Relaxed structures: CaAuZn2Si

A uniaxial stress strained CaAuZn2Si along [100]. Positive strain is tensile. Indices refer to the conventional cell of the ordered crystal (I4mm). The atoms and the rest of the lattice relaxed, so that the only stress is the imposed one.

CaAuZn2Si (I4mm), relaxed in LDA (GPAW):
{"group": "I4mm", "cell": {"a": 4.05, "c": 10.792}, "sites": [["Au", "2a", 0, 0, 0.6136], ["Ca", "2a", 0, 0, 0.0015], ["Si", "2a", 0, 0, 0.39], ["Zn", "4b", 0, 0.5, 0.2641]]}

CaAuZn2Si (I4mm), relaxed in GAM (VASP):
{"group": "I4mm", "cell": {"a": 4.093, "c": 11.605}, "sites": [["Au", "2a", 0, 0, 0.6074], ["Ca", "2a", 0, 0, 0.9869], ["Si", "2a", 0, 0, 0.3953], ["Zn", "4b", 0, 0.5, 0.2718]]}

CaAuZn2Si (I4mm), relaxed in HISS (our DFT code):
{"group": "I4mm", "cell": {"a": 4.122, "c": 11.163}, "sites": [["Au", "2a", 0, 0, 0.6117], ["Ca", "2a", 0, 0, 0.9983], ["Si", "2a", 0, 0, 0.3923], ["Zn", "4b", 0, 0.5, 0.2655]]}

CaAuZn2Si (I4mm), -1.2% uniaxial strain along [100], relaxed in r2SCAN (our DFT code):
{"group": "Imm2", "cell": {"a": 4.076, "b": 4.126, "c": 11.018}, "sites": [["Au", "2a", 0, 0, 0.6125], ["Ca", "2a", 0, 0, 0.0017], ["Si", "2a", 0, 0, 0.3904], ["Zn", "2b", 0, 0.5, 0.265], ["Zn", "2b", 0, 0.5, 0.7637]]}

CaAuZn2Si (I4mm), -1.2% uniaxial strain along [100], relaxed in PBEsol (our DFT code):
{"group": "Imm2", "cell": {"a": 4.048, "b": 4.099, "c": 10.956}, "sites": [["Au", "2a", 0, 0, 0.6126], ["Ca", "2a", 0, 0, 0.0009], ["Si", "2a", 0, 0, 0.3914], ["Zn", "2b", 0, 0.5, 0.2651], ["Zn", "2b", 0, 0.5, 0.7633]]}

CaAuZn2Si (I4mm), -1.2% uniaxial strain along [100], relaxed in r2SCAN+SOC (our DFT code):
{"group": "Imm2", "cell": {"a": 4.075, "b": 4.127, "c": 10.978}, "sites": [["Au", "2a", 0, 0, 0.6125], ["Ca", "2a", 0, 0, 0.0022], ["Si", "2a", 0, 0, 0.3907], ["Zn", "2b", 0, 0.5, 0.2647], ["Zn", "2b", 0, 0.5, 0.7632]]}

CaAuZn2Si (I4mm), -1.2% uniaxial strain along [100], relaxed in HSE06 (our DFT code):
{"group": "Imm2", "cell": {"a": 4.088, "b": 4.142, "c": 11.212}, "sites": [["Au", "2a", 0, 0, 0.6118], ["Ca", "2a", 0, 0, 0.9982], ["Si", "2a", 0, 0, 0.3931], ["Zn", "2b", 0, 0.5, 0.2659], ["Zn", "2b", 0, 0.5, 0.7643]]}

CaAuZn2Si (I4mm), -1.2% uniaxial strain along [100], relaxed in HISS (our DFT code):
{"group": "Imm2", "cell": {"a": 4.073, "b": 4.126, "c": 11.205}, "sites": [["Au", "2a", 0, 0, 0.6114], ["Ca", "2a", 0, 0, 0.9979], ["Si", "2a", 0, 0, 0.3926], ["Zn", "2b", 0, 0.5, 0.2664], ["Zn", "2b", 0, 0.5, 0.7649]]}

CaAuZn2Si (I4mm), -2.4% uniaxial strain along [100], relaxed in r2SCAN (our DFT code):
{"group": "Imm2", "cell": {"a": 4.026, "b": 4.125, "c": 11.091}, "sites": [["Au", "2a", 0, 0, 0.6119], ["Ca", "2a", 0, 0, 0.0015], ["Si", "2a", 0, 0, 0.391], ["Zn", "2b", 0, 0.5, 0.266], ["Zn", "2b", 0, 0.5, 0.763]]}

CaAuZn2Si (I4mm), -2.4% uniaxial strain along [100], relaxed in PBEsol (our DFT code):
{"group": "Imm2", "cell": {"a": 3.999, "b": 4.097, "c": 11.037}, "sites": [["Au", "2a", 0, 0, 0.612], ["Ca", "2a", 0, 0, 0.0008], ["Si", "2a", 0, 0, 0.392], ["Zn", "2b", 0, 0.5, 0.2661], ["Zn", "2b", 0, 0.5, 0.7624]]}

CaAuZn2Si (I4mm), -2.4% uniaxial strain along [100], relaxed in r2SCAN+SOC (our DFT code):
{"group": "Imm2", "cell": {"a": 4.026, "b": 4.127, "c": 11.048}, "sites": [["Au", "2a", 0, 0, 0.612], ["Ca", "2a", 0, 0, 0.002], ["Si", "2a", 0, 0, 0.3912], ["Zn", "2b", 0, 0.5, 0.2657], ["Zn", "2b", 0, 0.5, 0.7625]]}

CaAuZn2Si (I4mm), -2.4% uniaxial strain along [100], relaxed in HSE06 (our DFT code):
{"group": "Imm2", "cell": {"a": 4.038, "b": 4.147, "c": 11.266}, "sites": [["Au", "2a", 0, 0, 0.6113], ["Ca", "2a", 0, 0, 0.9983], ["Si", "2a", 0, 0, 0.3934], ["Zn", "2b", 0, 0.5, 0.2667], ["Zn", "2b", 0, 0.5, 0.7635]]}

CaAuZn2Si (I4mm), -2.4% uniaxial strain along [100], relaxed in HISS (our DFT code):
{"group": "Imm2", "cell": {"a": 4.024, "b": 4.131, "c": 11.255}, "sites": [["Au", "2a", 0, 0, 0.611], ["Ca", "2a", 0, 0, 0.9979], ["Si", "2a", 0, 0, 0.3929], ["Zn", "2b", 0, 0.5, 0.2672], ["Zn", "2b", 0, 0.5, 0.7643]]}

CaAuZn2Si (I4mm), -3.6% uniaxial strain along [100], relaxed in r2SCAN (our DFT code):
{"group": "Imm2", "cell": {"a": 3.977, "b": 4.124, "c": 11.178}, "sites": [["Au", "2a", 0, 0, 0.6113], ["Ca", "2a", 0, 0, 0.0014], ["Si", "2a", 0, 0, 0.3916], ["Zn", "2b", 0, 0.5, 0.267], ["Zn", "2b", 0, 0.5, 0.762]]}

CaAuZn2Si (I4mm), -3.6% uniaxial strain along [100], relaxed in PBEsol (our DFT code):
{"group": "Imm2", "cell": {"a": 3.95, "b": 4.097, "c": 11.125}, "sites": [["Au", "2a", 0, 0, 0.6114], ["Ca", "2a", 0, 0, 0.0008], ["Si", "2a", 0, 0, 0.3926], ["Zn", "2b", 0, 0.5, 0.2671], ["Zn", "2b", 0, 0.5, 0.7613]]}

CaAuZn2Si (I4mm), -3.6% uniaxial strain along [100], relaxed in LDA (GPAW):
{"group": "Imm2", "cell": {"a": 3.904, "b": 4.05, "c": 11.027}, "sites": [["Au", "2a", 0, 0, 0.6118], ["Ca", "2a", 0, 0, 0.0012], ["Si", "2a", 0, 0, 0.3918], ["Zn", "2b", 0, 0.5, 0.2672], ["Zn", "2b", 0, 0.5, 0.7612]]}

CaAuZn2Si (I4mm), -3.6% uniaxial strain along [100], relaxed in r2SCAN+SOC (our DFT code):
{"group": "Imm2", "cell": {"a": 3.976, "b": 4.126, "c": 11.136}, "sites": [["Au", "2a", 0, 0, 0.6113], ["Ca", "2a", 0, 0, 0.0019], ["Si", "2a", 0, 0, 0.3918], ["Zn", "2b", 0, 0.5, 0.2667], ["Zn", "2b", 0, 0.5, 0.7615]]}

CaAuZn2Si (I4mm), -3.6% uniaxial strain along [100], relaxed in HSE06 (our DFT code):
{"group": "Imm2", "cell": {"a": 3.988, "b": 4.151, "c": 11.327}, "sites": [["Au", "2a", 0, 0, 0.6109], ["Ca", "2a", 0, 0, 0.9987], ["Si", "2a", 0, 0, 0.3939], ["Zn", "2b", 0, 0.5, 0.2674], ["Zn", "2b", 0, 0.5, 0.7624]]}

CaAuZn2Si (I4mm), -3.6% uniaxial strain along [100], relaxed in HISS (our DFT code):
{"group": "Imm2", "cell": {"a": 3.974, "b": 4.134, "c": 11.317}, "sites": [["Au", "2a", 0, 0, 0.6106], ["Ca", "2a", 0, 0, 0.9982], ["Si", "2a", 0, 0, 0.3933], ["Zn", "2b", 0, 0.5, 0.2679], ["Zn", "2b", 0, 0.5, 0.7633]]}

CaAuZn2Si (I4mm), -3.6% uniaxial strain along [100], other dimensions held, relaxed in r2SCAN (our DFT code):
{"group": "Imm2", "cell": {"a": 3.977, "b": 4.125, "c": 10.961}, "sites": [["Au", "2a", 0, 0, 0.6121], ["Ca", "2a", 0, 0, 0.0016], ["Si", "2a", 0, 0, 0.3908], ["Zn", "2b", 0, 0.5, 0.2669], ["Zn", "2b", 0, 0.5, 0.7619]]}

CaAuZn2Si (I4mm), -3.6% uniaxial strain along [100], other dimensions held, relaxed in PBEsol (our DFT code):
{"group": "Imm2", "cell": {"a": 3.95, "b": 4.097, "c": 10.894}, "sites": [["Au", "2a", 0, 0, 0.6123], ["Ca", "2a", 0, 0, 0.0009], ["Si", "2a", 0, 0, 0.3917], ["Zn", "2b", 0, 0.5, 0.2671], ["Zn", "2b", 0, 0.5, 0.7613]]}

CaAuZn2Si (I4mm), -3.6% uniaxial strain along [100], other dimensions held, relaxed in r2SCAN+SOC (our DFT code):
{"group": "Imm2", "cell": {"a": 3.976, "b": 4.125, "c": 10.924}, "sites": [["Au", "2a", 0, 0, 0.6121], ["Ca", "2a", 0, 0, 0.0021], ["Si", "2a", 0, 0, 0.3911], ["Zn", "2b", 0, 0.5, 0.2665], ["Zn", "2b", 0, 0.5, 0.7615]]}

CaAuZn2Si (I4mm), -3.6% uniaxial strain along [100], other dimensions held, relaxed in HSE06 (our DFT code):
{"group": "Imm2", "cell": {"a": 3.988, "b": 4.137, "c": 11.164}, "sites": [["Au", "2a", 0, 0, 0.6114], ["Ca", "2a", 0, 0, 0.9987], ["Si", "2a", 0, 0, 0.3934], ["Zn", "2b", 0, 0.5, 0.2675], ["Zn", "2b", 0, 0.5, 0.7623]]}

CaAuZn2Si (I4mm), -3.6% uniaxial strain along [100], other dimensions held, relaxed in HISS (our DFT code):
{"group": "Imm2", "cell": {"a": 3.974, "b": 4.122, "c": 11.16}, "sites": [["Au", "2a", 0, 0, 0.6111], ["Ca", "2a", 0, 0, 0.9981], ["Si", "2a", 0, 0, 0.3929], ["Zn", "2b", 0, 0.5, 0.268], ["Zn", "2b", 0, 0.5, 0.7632]]}
